Relaxed structures from a DFT study of InP (F-43m); in uniaxial strain normal to (100)

They can include metastable forms, forms that only their symmetry keeps from distorting, and reference structures, such as a clean host or a free molecule. Many lattices were held, and may come from another functional.

The crystal (InP), relaxed in r2SCAN with its uniaxial tensile strain held at 1.2% and no other strain:
{"group": "I-4m2", "cell": {"a": 4.176, "c": 5.977}, "sites": [["In", "2a", 0, 0, 0], ["P", "2d", 0, 0.5, 0.75]]}

The crystal (InP), relaxed in r2SCAN with its uniaxial tensile strain held at 3% and no other strain:
{"group": "I-4m2", "cell": {"a": 4.176, "c": 6.084}, "sites": [["In", "2a", 0, 0, 0], ["P", "2d", 0, 0.5, 0.75]]}

The crystal (InP), relaxed in r2SCAN with its uniaxial tensile strain held at 6% and no other strain:
{"group": "I-4m2", "cell": {"a": 4.176, "c": 6.261}, "sites": [["In", "2a", 0, 0, 0], ["P", "2d", 0, 0.5, 0.75]]}

The crystal (InP), relaxed in r2SCAN with its uniaxial tensile strain held at 9% and no other strain:
{"group": "I-4m2", "cell": {"a": 4.176, "c": 6.438}, "sites": [["In", "2a", 0, 0, 0], ["P", "2d", 0, 0.5, 0.75]]}

The crystal (InP), relaxed in r2SCAN with its uniaxial tensile strain held at 12% and no other strain:
{"group": "I-4m2", "cell": {"a": 4.176, "c": 6.615}, "sites": [["In", "2a", 0, 0, 0], ["P", "2d", 0, 0.5, 0.75]]}

The crystal (InP), relaxed in r2SCAN with its uniaxial tensile strain held at 15% and no other strain:
{"group": "I-4m2", "cell": {"a": 4.176, "c": 6.792}, "sites": [["In", "2a", 0, 0, 0], ["P", "2d", 0, 0.5, 0.75]]}

The crystal (InP), relaxed in r2SCAN with its uniaxial tensile strain held at 18% and no other strain:
{"group": "I-4m2", "cell": {"a": 4.176, "c": 6.969}, "sites": [["In", "2a", 0, 0, 0], ["P", "2d", 0, 0.5, 0.75]]}

The crystal (InP), relaxed in r2SCAN with its uniaxial tensile strain held at 21% and no other strain:
{"group": "I-4m2", "cell": {"a": 4.176, "c": 7.147}, "sites": [["In", "2a", 0, 0, 0], ["P", "2d", 0, 0.5, 0.75]]}

The crystal (InP), relaxed in r2SCAN with its uniaxial tensile strain held at 24% and no other strain:
{"group": "I-4m2", "cell": {"a": 4.176, "c": 7.324}, "sites": [["In", "2a", 0, 0, 0], ["P", "2d", 0, 0.5, 0.75]]}

The crystal (InP), relaxed in r2SCAN with its uniaxial tensile strain held at 27% and no other strain:
{"group": "I-4m2", "cell": {"a": 4.176, "c": 7.501}, "sites": [["In", "2a", 0, 0, 0], ["P", "2d", 0, 0.5, 0.75]]}

The crystal (InP), relaxed in r2SCAN with its uniaxial tensile strain held at 30% and no other strain:
{"group": "I-4m2", "cell": {"a": 4.176, "c": 7.678}, "sites": [["In", "2a", 0, 0, 0], ["P", "2d", 0, 0.5, 0.75]]}

The crystal (InP), relaxed in r2SCAN with its uniaxial tensile strain held at 33% and no other strain:
{"group": "I-4m2", "cell": {"a": 4.176, "c": 7.855}, "sites": [["In", "2a", 0, 0, 0], ["P", "2d", 0, 0.5, 0.75]]}

The crystal (InP), relaxed in r2SCAN with its uniaxial tensile strain held at 36% and no other strain:
{"group": "I-4m2", "cell": {"a": 4.176, "c": 8.033}, "sites": [["In", "2a", 0, 0, 0], ["P", "2d", 0, 0.5, 0.75]]}

The crystal (InP), relaxed in r2SCAN with its uniaxial tensile strain held at 39% and no other strain:
{"group": "I-4m2", "cell": {"a": 4.176, "c": 8.21}, "sites": [["In", "2a", 0, 0, 0], ["P", "2d", 0, 0.5, 0.75]]}

The crystal (InP), relaxed in r2SCAN with its uniaxial tensile strain held at 42% and no other strain:
{"group": "I-4m2", "cell": {"a": 4.176, "c": 8.387}, "sites": [["In", "2a", 0, 0, 0], ["P", "2d", 0, 0.5, 0.75]]}

The crystal (InP), relaxed in r2SCAN with its uniaxial tensile strain held at 45% and no other strain:
{"group": "I-4m2", "cell": {"a": 4.176, "c": 8.564}, "sites": [["In", "2a", 0, 0, 0], ["P", "2d", 0, 0.5, 0.75]]}

The crystal (InP), relaxed in PBEsol with its uniaxial tensile strain held at 1.2% and no other strain:
{"group": "I-4m2", "cell": {"a": 4.157, "c": 5.949}, "sites": [["In", "2a", 0, 0, 0], ["P", "2d", 0, 0.5, 0.75]]}

The crystal (InP), relaxed in PBEsol with its uniaxial tensile strain held at 3% and no other strain:
{"group": "I-4m2", "cell": {"a": 4.157, "c": 6.055}, "sites": [["In", "2a", 0, 0, 0], ["P", "2d", 0, 0.5, 0.75]]}

The crystal (InP), relaxed in PBEsol with its uniaxial tensile strain held at 6% and no other strain:
{"group": "I-4m2", "cell": {"a": 4.157, "c": 6.232}, "sites": [["In", "2a", 0, 0, 0], ["P", "2d", 0, 0.5, 0.75]]}

The crystal (InP), relaxed in PBEsol with its uniaxial tensile strain held at 9% and no other strain:
{"group": "I-4m2", "cell": {"a": 4.157, "c": 6.408}, "sites": [["In", "2a", 0, 0, 0], ["P", "2d", 0, 0.5, 0.75]]}

The crystal (InP), relaxed in PBEsol with its uniaxial tensile strain held at 12% and no other strain:
{"group": "I-4m2", "cell": {"a": 4.157, "c": 6.584}, "sites": [["In", "2a", 0, 0, 0], ["P", "2d", 0, 0.5, 0.75]]}

The crystal (InP), relaxed in PBEsol with its uniaxial tensile strain held at 15% and no other strain:
{"group": "I-4m2", "cell": {"a": 4.157, "c": 6.761}, "sites": [["In", "2a", 0, 0, 0], ["P", "2d", 0, 0.5, 0.75]]}

The crystal (InP), relaxed in PBEsol with its uniaxial tensile strain held at 18% and no other strain:
{"group": "I-4m2", "cell": {"a": 4.157, "c": 6.937}, "sites": [["In", "2a", 0, 0, 0], ["P", "2d", 0, 0.5, 0.75]]}

The crystal (InP), relaxed in PBEsol with its uniaxial tensile strain held at 21% and no other strain:
{"group": "I-4m2", "cell": {"a": 4.157, "c": 7.113}, "sites": [["In", "2a", 0, 0, 0], ["P", "2d", 0, 0.5, 0.75]]}

The crystal (InP), relaxed in PBEsol with its uniaxial tensile strain held at 24% and no other strain:
{"group": "I-4m2", "cell": {"a": 4.157, "c": 7.29}, "sites": [["In", "2a", 0, 0, 0], ["P", "2d", 0, 0.5, 0.75]]}

The crystal (InP), relaxed in PBEsol with its uniaxial tensile strain held at 27% and no other strain:
{"group": "I-4m2", "cell": {"a": 4.157, "c": 7.466}, "sites": [["In", "2a", 0, 0, 0], ["P", "2d", 0, 0.5, 0.75]]}

The crystal (InP), relaxed in PBEsol with its uniaxial tensile strain held at 30% and no other strain:
{"group": "I-4m2", "cell": {"a": 4.157, "c": 7.642}, "sites": [["In", "2a", 0, 0, 0], ["P", "2d", 0, 0.5, 0.75]]}

The crystal (InP), relaxed in PBEsol with its uniaxial tensile strain held at 33% and no other strain:
{"group": "I-4m2", "cell": {"a": 4.157, "c": 7.819}, "sites": [["In", "2a", 0, 0, 0], ["P", "2d", 0, 0.5, 0.75]]}

The crystal (InP), relaxed in PBEsol with its uniaxial tensile strain held at 36% and no other strain:
{"group": "I-4m2", "cell": {"a": 4.157, "c": 7.995}, "sites": [["In", "2a", 0, 0, 0], ["P", "2d", 0, 0.5, 0.75]]}

The crystal (InP), relaxed in PBEsol with its uniaxial tensile strain held at 39% and no other strain:
{"group": "I-4m2", "cell": {"a": 4.157, "c": 8.172}, "sites": [["In", "2a", 0, 0, 0], ["P", "2d", 0, 0.5, 0.75]]}

The crystal (InP), relaxed in PBEsol with its uniaxial tensile strain held at 42% and no other strain:
{"group": "I-4m2", "cell": {"a": 4.157, "c": 8.348}, "sites": [["In", "2a", 0, 0, 0], ["P", "2d", 0, 0.5, 0.75]]}

The crystal (InP), relaxed in PBEsol with its uniaxial tensile strain held at 45% and no other strain:
{"group": "I-4m2", "cell": {"a": 4.157, "c": 8.524}, "sites": [["In", "2a", 0, 0, 0], ["P", "2d", 0, 0.5, 0.75]]}

The crystal (InP), relaxed in RPBE with its uniaxial tensile strain held at 1.2% and no other strain:
{"group": "I-4m2", "cell": {"a": 4.254, "c": 6.089}, "sites": [["In", "2a", 0, 0, 0], ["P", "2d", 0, 0.5, 0.75]]}

The crystal (InP), relaxed in RPBE with its uniaxial tensile strain held at 3% and no other strain:
{"group": "I-4m2", "cell": {"a": 4.254, "c": 6.197}, "sites": [["In", "2a", 0, 0, 0], ["P", "2d", 0, 0.5, 0.75]]}

The crystal (InP), relaxed in RPBE with its uniaxial tensile strain held at 6% and no other strain:
{"group": "I-4m2", "cell": {"a": 4.254, "c": 6.378}, "sites": [["In", "2a", 0, 0, 0], ["P", "2d", 0, 0.5, 0.75]]}

The crystal (InP), relaxed in RPBE with its uniaxial tensile strain held at 9% and no other strain:
{"group": "I-4m2", "cell": {"a": 4.254, "c": 6.558}, "sites": [["In", "2a", 0, 0, 0], ["P", "2d", 0, 0.5, 0.75]]}

The crystal (InP), relaxed in RPBE with its uniaxial tensile strain held at 12% and no other strain:
{"group": "I-4m2", "cell": {"a": 4.254, "c": 6.739}, "sites": [["In", "2a", 0, 0, 0], ["P", "2d", 0, 0.5, 0.75]]}

The crystal (InP), relaxed in RPBE with its uniaxial tensile strain held at 15% and no other strain:
{"group": "I-4m2", "cell": {"a": 4.254, "c": 6.919}, "sites": [["In", "2a", 0, 0, 0], ["P", "2d", 0, 0.5, 0.75]]}

The crystal (InP), relaxed in RPBE with its uniaxial tensile strain held at 18% and no other strain:
{"group": "I-4m2", "cell": {"a": 4.254, "c": 7.1}, "sites": [["In", "2a", 0, 0, 0], ["P", "2d", 0, 0.5, 0.75]]}

The crystal (InP), relaxed in RPBE with its uniaxial tensile strain held at 21% and no other strain:
{"group": "I-4m2", "cell": {"a": 4.254, "c": 7.28}, "sites": [["In", "2a", 0, 0, 0], ["P", "2d", 0, 0.5, 0.75]]}

The crystal (InP), relaxed in RPBE with its uniaxial tensile strain held at 24% and no other strain:
{"group": "I-4m2", "cell": {"a": 4.254, "c": 7.461}, "sites": [["In", "2a", 0, 0, 0], ["P", "2d", 0, 0.5, 0.75]]}

The crystal (InP), relaxed in RPBE with its uniaxial tensile strain held at 27% and no other strain:
{"group": "I-4m2", "cell": {"a": 4.254, "c": 7.641}, "sites": [["In", "2a", 0, 0, 0], ["P", "2d", 0, 0.5, 0.75]]}

The crystal (InP), relaxed in RPBE with its uniaxial tensile strain held at 30% and no other strain:
{"group": "I-4m2", "cell": {"a": 4.254, "c": 7.822}, "sites": [["In", "2a", 0, 0, 0], ["P", "2d", 0, 0.5, 0.75]]}

The crystal (InP), relaxed in RPBE with its uniaxial tensile strain held at 33% and no other strain:
{"group": "I-4m2", "cell": {"a": 4.254, "c": 8.002}, "sites": [["In", "2a", 0, 0, 0], ["P", "2d", 0, 0.5, 0.75]]}

The crystal (InP), relaxed in RPBE with its uniaxial tensile strain held at 36% and no other strain:
{"group": "I-4m2", "cell": {"a": 4.254, "c": 8.183}, "sites": [["In", "2a", 0, 0, 0], ["P", "2d", 0, 0.5, 0.75]]}

The crystal (InP), relaxed in RPBE with its uniaxial tensile strain held at 39% and no other strain:
{"group": "I-4m2", "cell": {"a": 4.254, "c": 8.363}, "sites": [["In", "2a", 0, 0, 0], ["P", "2d", 0, 0.5, 0.75]]}

The crystal (InP), relaxed in RPBE with its uniaxial tensile strain held at 42% and no other strain:
{"group": "I-4m2", "cell": {"a": 4.254, "c": 8.544}, "sites": [["In", "2a", 0, 0, 0], ["P", "2d", 0, 0.5, 0.75]]}

The crystal (InP), relaxed in RPBE with its uniaxial tensile strain held at 45% and no other strain:
{"group": "I-4m2", "cell": {"a": 4.254, "c": 8.724}, "sites": [["In", "2a", 0, 0, 0], ["P", "2d", 0, 0.5, 0.75]]}
